Relaxed crystal structures

Ba2Fe2O5 (Pbam), relaxed in r2SCAN+U:
{"group": "Pbam", "cell": {"a": 5.81, "b": 11.484, "c": 3.878}, "sites": [["Ba", "4h", 0.2584, 0.3732, 0.5], ["Fe", "4g", 0.2208, 0.1352, 0], ["O", "2a", 0, 0, 0], ["O", "4g", 0.4993, 0.2438, 0], ["O", "4h", 0.2834, 0.1081, 0.5]]}
